Relaxed structures from a DFT study of interstitial F in amorphous InGaZnO4 of low density (5.24 g/cm³)

They can include metastable forms and reference structures, such as a clean host or a free molecule. Learned potentials proposed many of the starting structures, and made any amorphous part.

A periodic cell (FGa24In24O96Zn24, charge -1), relaxed in r2SCAN:
169
Lattice="13.1051 0 0 0 13.1051 0 0 0 13.1051" pbc="T T T"
Ga 9.77 7.724 0.118
O 5.685 12.571 0.054
Zn 4.877 2.035 0.212
Zn 10.712 4.535 0.154
O 0.278 10.5 0.194
O 1.322 5.463 0.283
O 11.498 8.24 0.32
O 5.07 4.11 0.453
O 9.44 5.978 0.504
Zn 7.544 10.117 0.538
In 2.555 7.125 0.61
O 5.658 9.457 0.575
Ga 4.68 11.051 0.598
Zn 12.429 12.082 0.703
O 3.176 1.258 0.795
O 2.87 11.251 0.843
O 10.781 13.053 0.969
O 6.673 6.747 1.083
O 8.786 8.803 1.225
O 8.08 11.835 1.292
O 6.274 1.948 1.55
Ga 0.553 4.43 1.635
O 10.278 3.277 1.669
O 12.051 5.479 1.743
Ga 8.163 6.032 1.82
In 1.506 0.802 1.87
O 0.436 2.616 1.943
Zn 5.504 8.021 1.877
O 1.312 8.29 1.949
O 7.423 4.374 2.032
In 12.546 7.517 2.025
Zn 1.43 10.345 1.994
Ga 5.697 3.668 2.161
In 6.469 13.033 2.167
O 3.791 7.055 2.293
Ga 9.521 12.625 2.251
Zn 11.745 2.135 2.43
In 8.435 2.644 2.527
O 5.084 11.454 2.494
O 0.304 12.121 2.501
Zn 9.93 9.351 2.603
O 8.29 0.694 3.046
O 1.281 5.127 3.241
O 4.315 3.81 3.348
In 10.758 4.784 3.312
O 9.121 6.239 3.382
O 11.388 8.456 3.428
O 10.162 11.217 3.374
Zn 3.232 5.406 3.457
O 10.959 0.829 3.579
O 2.531 10.258 3.63
O 2.466 0.606 3.673
O 5.6 8.571 3.809
In 3.336 8.412 3.917
F 6.677 3.046 4.008
Zn 5.907 10.418 4.04
In 3.668 12.075 3.972
O 5.37 0.522 4.131
O 12.077 3.343 4.222
In 12.174 12.347 4.157
O 9.278 3.52 4.279
O 7.363 11.579 4.255
O 8.745 8.906 4.424
Ga 0.436 4.353 4.728
Zn 8.133 4.977 4.725
Ga 8.918 10.745 4.707
In 4.782 2.402 4.93
O 11.738 5.941 4.85
Zn 7.069 7.938 4.943
O 3.354 6.67 4.988
In 10.335 7.53 5.032
Zn 10.495 2.061 5.072
Ga 1.786 1.346 5.217
O 1.896 3.188 5.207
In 7.104 0.266 5.377
O 6.703 6.047 5.387
O 4.49 10.829 5.461
O 0.272 0.449 5.575
Zn 4.809 5.918 5.942
O 9.038 0.828 5.985
O 11.604 11.708 5.994
O 3.352 1.073 6.171
O 9.367 5.933 6.191
O 4.314 3.984 6.326
O 6.532 2.094 6.407
O 8.926 11.014 6.493
O 0.371 4.694 6.589
In 11.233 4.873 6.631
O 10.45 2.996 6.839
Ga 2.432 3.985 6.853
O 10.516 8.62 6.947
Zn 10.039 12.549 6.893
O 7.405 8.335 6.961
O 6.247 12.429 7.103
Ga 4.766 11.333 7.172
Ga 12.875 12.639 7.175
In 8.509 2.475 7.304
In 7.697 6.211 7.418
Ga 8.864 9.42 7.398
Zn 5.603 3.364 7.636
O 2.614 5.572 7.764
O 5.431 6.507 7.821
O 0.315 10.954 7.824
In 12.236 9.327 7.947
Ga 2.895 0.902 7.963
O 7.397 4.188 8.096
Zn 0.599 5.929 8.14
O 11.313 0.063 8.227
O 0.545 7.849 8.246
Zn 5.692 8.344 8.209
O 1.13 0.313 8.318
O 2.34 2.741 8.281
O 3.643 12.3 8.324
O 11.507 5.672 8.54
O 5.158 10.1 8.482
Ga 6.224 0.376 8.573
O 4.884 1.684 8.691
O 7.914 1.03 8.757
Ga 3.984 5.9 8.906
O 8.418 10.087 9.034
O 12.379 2.865 9.155
O 8.636 6.605 9.301
Zn 1.277 11.706 9.33
Ga 11.299 1.419 9.412
Ga 1.04 3.15 9.523
O 4.907 4.404 9.569
O 9.776 2.59 9.689
Zn 11.003 4.143 9.728
O 3.523 7.46 9.768
O 11.159 9.075 9.805
Zn 6.643 10.403 9.804
O 1.029 4.962 9.929
Zn 7.031 4.605 9.979
In 10.758 7.013 9.967
In 1.528 8.038 10.083
Zn 4.18 11.776 10.148
O 6.086 12.42 10.15
Ga 5.04 2.692 10.265
O 6.313 8.398 10.275
Ga 8.297 1.76 10.413
O 0.854 10.046 10.461
Ga 7.685 7.284 10.731
In 9.482 10.133 10.743
O 6.852 2.824 10.78
O 2.383 12.315 10.862
O 1.189 2.261 11.119
O 12.894 7.38 11.114
O 11.478 0.962 11.208
O 10.964 5.336 11.28
O 4.278 1.744 11.524
O 6.948 5.779 11.483
O 9.203 8.077 11.488
In 4.536 8.427 11.459
O 4.273 10.484 11.59
O 8.453 0.44 11.68
In 0.029 5.357 11.699
O 7.63 10.701 11.678
In 12.329 9.415 11.818
O 10.865 11.029 11.896
Ga 6.975 12.432 11.872
In 2.451 0.891 12.018
Ga 12.757 1.907 12.143
O 2.381 8.468 12.107
In 2.092 10.6 12.138
Zn 10.249 12.895 12.217
O 4.355 6.734 12.589
O 12.391 3.602 12.734
Ga 5.776 5.661 12.944
O 0.476 0.516 13.092

A periodic cell (FGa24In24O96Zn24, charge -1), relaxed in HSE06:
169
Lattice="13.1051 0 0 0 13.1051 0 0 0 13.1051" pbc="T T T"
O 0.458 0.539 0.003
O 5.672 12.542 0.032
Ga 9.75 7.73 0.115
Zn 4.789 2.089 0.213
Zn 10.724 4.535 0.15
O 0.274 10.505 0.163
O 1.34 5.471 0.294
O 11.47 8.259 0.304
O 5.029 4.133 0.485
O 9.452 5.985 0.498
Zn 7.521 10.095 0.517
In 2.543 7.149 0.622
O 5.648 9.461 0.599
Ga 4.679 11.045 0.608
Zn 12.446 12.086 0.708
O 3.143 1.198 0.769
O 2.873 11.193 0.832
O 10.755 12.979 0.942
O 6.649 6.694 1.147
O 8.773 8.805 1.216
O 8.017 11.819 1.27
O 6.172 1.925 1.54
O 10.328 3.314 1.69
Ga 0.593 4.477 1.678
O 12.086 5.513 1.762
Ga 8.167 5.971 1.799
In 1.492 0.828 1.87
O 0.48 2.661 1.949
O 7.468 4.288 1.902
Zn 5.499 8.017 1.886
O 1.272 8.306 1.906
In 12.517 7.558 2
Zn 1.444 10.338 2
In 6.446 13.061 2.144
Ga 5.726 3.65 2.156
Ga 9.471 12.575 2.18
O 3.761 7.111 2.316
Zn 11.797 2.211 2.485
In 8.516 2.653 2.544
O 5.069 11.495 2.5
O 0.314 12.139 2.503
Zn 9.898 9.349 2.611
O 8.304 0.707 2.948
In 10.782 4.832 3.318
O 1.318 5.14 3.284
O 10.135 11.231 3.349
O 4.369 3.848 3.375
O 9.102 6.222 3.361
O 11.367 8.457 3.414
Zn 3.267 5.444 3.47
O 11.001 0.889 3.595
O 2.547 10.257 3.648
O 2.467 0.616 3.663
O 5.619 8.604 3.821
F 6.726 3.077 3.968
In 3.387 8.445 3.964
Zn 5.909 10.46 4.024
In 3.659 12.091 3.972
O 5.385 0.54 4.146
In 12.174 12.393 4.134
O 12.101 3.403 4.225
O 9.313 3.549 4.276
O 7.378 11.605 4.261
O 8.754 8.92 4.439
Zn 8.173 5.005 4.746
Ga 8.927 10.765 4.706
Ga 0.461 4.378 4.763
In 4.835 2.42 4.92
O 11.709 5.984 4.863
Zn 7.078 7.938 4.947
O 3.399 6.706 5.009
In 10.345 7.565 5.046
Zn 10.506 2.087 5.086
Ga 1.798 1.35 5.211
O 1.886 3.192 5.258
In 7.096 0.26 5.398
O 6.717 6.051 5.404
O 4.494 10.87 5.458
O 0.303 0.43 5.569
O 11.589 11.74 5.946
O 9.026 0.838 5.974
Zn 4.828 5.91 5.961
O 3.352 1.086 6.173
O 9.364 5.968 6.199
O 4.349 3.965 6.334
O 6.556 2.112 6.37
O 8.932 11.014 6.491
O 0.312 4.717 6.595
In 11.221 4.898 6.631
O 10.423 3.031 6.839
Ga 2.501 3.927 6.88
O 10.523 8.639 6.942
Zn 10.034 12.561 6.878
O 7.418 8.326 6.968
O 6.259 12.438 7.118
Ga 4.779 11.345 7.172
Ga 12.857 12.612 7.15
In 8.508 2.47 7.302
In 7.699 6.205 7.425
Ga 8.867 9.424 7.389
Zn 5.633 3.339 7.648
O 2.625 5.516 7.77
O 5.431 6.506 7.832
O 0.246 10.925 7.829
Ga 2.858 0.863 7.943
In 12.237 9.268 7.977
O 7.412 4.185 8.098
Zn 0.612 5.908 8.135
O 11.312 0.07 8.208
Zn 5.714 8.346 8.2
O 1.119 0.256 8.3
O 2.339 2.696 8.299
O 0.563 7.826 8.259
O 3.674 12.319 8.326
O 11.468 5.673 8.545
O 5.162 10.1 8.462
Ga 6.234 0.366 8.598
O 4.939 1.7 8.703
O 7.916 1.041 8.757
Ga 3.991 5.885 8.908
O 8.418 10.072 9.027
O 12.383 2.846 9.146
O 8.598 6.573 9.324
Zn 1.217 11.676 9.342
Ga 11.302 1.407 9.408
Ga 1.036 3.138 9.528
O 4.917 4.406 9.584
O 9.788 2.572 9.711
Zn 11.016 4.128 9.723
O 3.497 7.421 9.779
O 11.145 9.009 9.809
Zn 6.64 10.396 9.803
O 1.016 4.942 9.937
Zn 7.035 4.601 9.992
In 10.717 6.975 9.982
In 1.516 8.015 10.101
Zn 4.171 11.767 10.151
O 6.085 12.407 10.157
Ga 5.053 2.692 10.274
O 6.292 8.391 10.273
Ga 8.302 1.754 10.418
O 0.846 10.017 10.458
Ga 7.654 7.276 10.74
In 9.474 10.094 10.727
O 6.863 2.821 10.792
O 2.364 12.29 10.864
O 1.176 2.231 11.107
O 12.913 7.367 11.147
O 11.49 0.944 11.196
O 10.976 5.328 11.277
In 4.507 8.408 11.434
O 4.219 1.795 11.516
O 6.918 5.784 11.505
O 9.171 8.064 11.488
O 4.258 10.451 11.565
O 8.45 0.421 11.668
In 0.042 5.352 11.711
O 7.639 10.687 11.664
In 12.326 9.406 11.813
O 10.869 11.009 11.82
Ga 6.981 12.411 11.878
In 2.427 0.869 11.999
Ga 12.748 1.908 12.134
O 2.377 8.456 12.099
In 2.091 10.574 12.133
Zn 10.259 12.867 12.181
O 4.359 6.774 12.633
O 12.388 3.602 12.704
Ga 5.753 5.665 12.965
